Relaxed point defects in NiFe3Si4 (R3)

Each is one defect in a periodic cell, named by the atoms that it adds and removes. Nearby atoms may have rearranged, and its site needn't be the most stable one. Unless it was free, the lattice is the bulk crystal's, which may come from another functional.

One Si vacancy (Fe27Ni9Si35, net moment 23.5 μB), relaxed in r2SCAN:
71
Lattice="3.1189 -5.4021 -7.7014 3.1189 5.4021 -7.7014 6.2378 0 7.7014" pbc="T T T"
Ni 6.238 0 -14.319
Si 5.635 -1.477 -12.424
Si 7.818 0.217 -12.424
Si 5.26 1.26 -12.424
Fe 7.098 -1.297 -10.603
Fe 4.684 -0.096 -10.603
Fe 6.931 1.394 -10.603
Si 5.246 -2.315 -9.821
Si 8.738 0.298 -9.821
Si 4.729 2.017 -9.821
Fe 4.65 -3.704 -8.062
Fe 6.923 -2.162 -8.121
Fe 4.023 0.487 -8.121
Fe 10.239 0.477 -8.062
Fe 7.767 1.674 -8.121
Fe 3.824 3.227 -8.062
Si 4.722 -1.563 -7.293
Si 8.349 -0.531 -7.293
Si 5.642 2.094 -7.293
Ni 6.238 0 -6.588
Si 6.256 -3.595 -6.388
Si 3.115 1.782 -6.388
Si 9.343 1.813 -6.388
Fe 4.001 -3.118 -5.503
Fe 7.777 -1.914 -5.508
Fe 3.81 -0.376 -5.508
Fe 10.056 -0.379 -5.503
Fe 7.126 2.29 -5.508
Fe 4.656 3.496 -5.503
Si 5.642 -1.46 -4.73
Si 7.8 0.214 -4.73
Si 5.271 1.246 -4.73
Ni 6.235 -3.601 -4.054
Ni 3.121 1.803 -4.054
Ni 9.358 1.798 -4.054
Si 3.114 -1.795 -3.822
Si 9.354 -1.808 -3.822
Si 6.245 3.603 -3.822
Fe 7.124 -1.324 -2.948
Fe 4.648 -0.105 -2.948
Fe 6.942 1.43 -2.948
Si 5.274 -2.322 -2.152
Si 8.731 0.326 -2.152
Si 4.709 1.996 -2.152
Si 7.797 -3.394 -2.135
Si 2.519 0.347 -2.135
Si 8.398 3.047 -2.135
Ni 3.123 -1.787 -1.488
Ni 9.343 -1.804 -1.488
Ni 6.248 3.591 -1.488
Si 6.238 0 -1.254
Fe 6.939 -2.165 -0.369
Fe 4.012 0.475 -0.369
Fe 7.762 1.69 -0.369
Si 8.754 -3.258 0.424
Si 4.69 -1.603 0.421
Si 2.158 -0.551 0.424
Si 8.4 -0.539 0.421
Si 5.623 2.142 0.421
Si 7.801 3.808 0.424
Ni 6.238 0 1.078
Fe 7.762 -1.906 2.195
Fe 3.825 -0.367 2.195
Fe 7.126 2.273 2.195
Si 5.633 -1.467 2.993
Si 7.811 0.21 2.993
Si 5.27 1.258 2.993
Fe 7.122 -1.326 4.769
Fe 4.647 -0.103 4.769
Fe 6.944 1.429 4.769
Si 6.238 0 6.453
